Relaxed structures: F-43m BeS(110) on F-43m CdS(110)

3 cells of BeS(110) on 2 of CdS(110), with [1-1-2] along [001]; the film is strained by −1.6% and −1.6% in the plane and +1.0% along its normal. The learned potential PET-MAD placed the film on the substrate, for up to three pairs of terminations. DFT then relaxed up to 6 Å on each side of the interface, with the rest of the substrate held and the rest of the film rigid, and the same atoms of each slab alone.

The interface (33 Be, 22 Cd and 55 S atoms), relaxed in r2SCAN+rVV10:
110
Lattice="0 5.862 0 -8.2902 0 0 0 0 53.76" pbc="T T F"
S -6.21 1.59 6.815
S -2.065 1.59 6.815
Cd -8.283 0.443 7.464
Cd -4.138 0.443 7.464
Cd -6.213 2.965 8.912
Cd -2.067 2.965 8.912
S -8.285 4.418 9.081
S -4.14 4.418 9.081
Cd -8.287 0.048 11.146
Cd -4.142 0.048 11.146
S -6.214 1.511 11.052
S -2.069 1.511 11.052
Cd -6.218 2.931 13.157
Cd -2.072 2.931 13.157
S -4.145 4.396 13.157
S 0 4.396 13.157
Cd -4.145 0 15.229
Cd 0 0 15.229
S -6.218 1.466 15.229
S -2.072 1.466 15.229
Cd -6.218 2.931 17.302
Cd -2.072 2.931 17.302
S -4.145 4.396 17.302
S 0 4.396 17.302
Cd -4.145 0 19.374
Cd 0 0 19.374
S -6.218 1.466 19.374
S -2.072 1.466 19.374
Cd -6.218 2.931 21.447
Cd -2.072 2.931 21.447
S -4.145 4.396 21.447
S 0 4.396 21.447
Cd -0.094 0.128 23.426
S -6.158 1.355 23.441
Cd -4.023 5.795 23.539
S -2.121 1.587 23.59
Cd -6.202 2.996 25.311
S -8.269 4.365 25.357
S -4.128 4.378 25.672
Cd -1.963 2.917 25.882
Cd -4.45 0.495 27.24
S -1.886 0.837 27.308
Cd -7.883 5.658 27.444
S -6.518 1.915 27.585
Be -1.82 1.267 29.397
S -0.998 3.134 29.433
Be -7.23 2.862 29.484
S -6.511 4.813 29.504
S -3.84 1.047 29.714
Be -4.607 5.119 30.061
S -1.023 0.106 31.15
Be -1.611 3.977 31.204
Be -7.26 5.857 31.247
S -6.582 1.957 31.267
Be -4.537 1.99 31.383
S -3.733 3.903 31.353
S -3.769 1.007 33.045
Be -1.673 1.013 32.956
Be -7.247 2.946 33
S -1.019 2.992 32.99
S -6.549 4.912 32.992
Be -4.465 4.918 33.048
Be -7.225 0.028 34.736
S -1.015 0.039 34.736
S -6.541 1.993 34.736
Be -4.461 1.982 34.736
S -3.778 3.947 34.736
Be -1.698 3.936 34.736
S -3.778 1.016 36.472
Be -1.698 1.005 36.472
Be -7.225 2.959 36.472
S -1.015 2.97 36.472
S -6.541 4.924 36.472
Be -4.461 4.913 36.472
Be -7.225 0.028 38.209
S -1.015 0.039 38.209
S -6.541 1.993 38.209
Be -4.461 1.982 38.209
S -3.778 3.947 38.209
Be -1.698 3.936 38.209
S -3.778 1.016 39.945
Be -1.698 1.005 39.945
Be -7.225 2.959 39.945
S -1.015 2.97 39.945
S -6.541 4.924 39.945
Be -4.461 4.913 39.945
Be -7.225 0.028 41.682
S -1.015 0.039 41.682
S -6.541 1.993 41.682
Be -4.461 1.982 41.682
S -3.778 3.947 41.682
Be -1.698 3.936 41.682
S -3.782 1.023 43.423
Be -1.7 1.009 43.388
Be -7.227 2.963 43.388
S -1.019 2.977 43.423
S -6.546 4.931 43.423
Be -4.464 4.917 43.388
S -1.013 0.038 45.126
S -6.54 1.992 45.126
S -3.777 3.946 45.126
Be -7.222 0.027 45.194
Be -4.459 1.981 45.194
Be -1.696 3.935 45.194
Be -1.896 1.282 46.471
Be -7.422 3.236 46.471
Be -4.659 5.19 46.471
S -3.821 1.074 46.974
S -1.058 3.028 46.974
S -6.585 4.982 46.974

The strained slab of F-43m BeS(110) alone (33 Be and 33 S atoms), relaxed in r2SCAN+rVV10:
66
Lattice="0 5.862 0 -8.2902 0 0 0 0 30.72" pbc="T T F"
S -3.808 1.065 6.586
S -1.045 3.019 6.586
S -6.571 4.973 6.586
Be -1.875 1.262 7.067
Be -7.402 3.216 7.067
Be -4.638 5.17 7.067
Be -7.214 0.02 8.361
S -1.007 0.035 8.435
S -6.533 1.988 8.435
Be -4.451 1.974 8.361
S -3.77 3.942 8.435
Be -1.688 3.928 8.361
S -3.777 1.02 10.147
S -1.013 2.974 10.146
S -6.54 4.928 10.147
Be -1.694 1.006 10.174
Be -7.22 2.96 10.174
Be -4.457 4.914 10.174
Be -7.217 0.024 11.887
S -1.007 0.035 11.887
S -6.534 1.989 11.887
Be -4.454 1.978 11.887
S -3.77 3.943 11.887
Be -1.69 3.932 11.887
S -3.77 1.012 13.623
Be -1.69 1.001 13.623
Be -7.217 2.955 13.623
S -1.007 2.966 13.623
S -6.534 4.92 13.623
Be -4.454 4.909 13.623
Be -7.217 0.024 15.36
S -1.007 0.035 15.36
S -6.534 1.989 15.36
Be -4.454 1.978 15.36
S -3.77 3.943 15.36
Be -1.69 3.932 15.36
S -3.77 1.012 17.096
Be -1.69 1.001 17.096
Be -7.217 2.955 17.096
S -1.007 2.966 17.096
S -6.534 4.92 17.096
Be -4.454 4.909 17.096
Be -7.217 0.024 18.833
S -1.007 0.035 18.833
S -6.534 1.989 18.833
Be -4.454 1.978 18.833
S -3.77 3.943 18.833
Be -1.69 3.932 18.833
Be -1.693 1.005 20.539
Be -7.22 2.959 20.539
Be -4.456 4.913 20.539
S -3.775 1.019 20.574
S -1.011 2.973 20.574
S -6.538 4.927 20.574
Be -7.215 0.023 22.345
S -1.006 0.035 22.277
S -6.532 1.988 22.277
Be -4.452 1.977 22.345
S -3.769 3.942 22.277
Be -1.688 3.931 22.345
Be -1.888 1.278 23.622
Be -7.415 3.232 23.622
Be -4.651 5.186 23.622
S -3.813 1.07 24.125
S -1.05 3.024 24.125
S -6.577 4.978 24.125
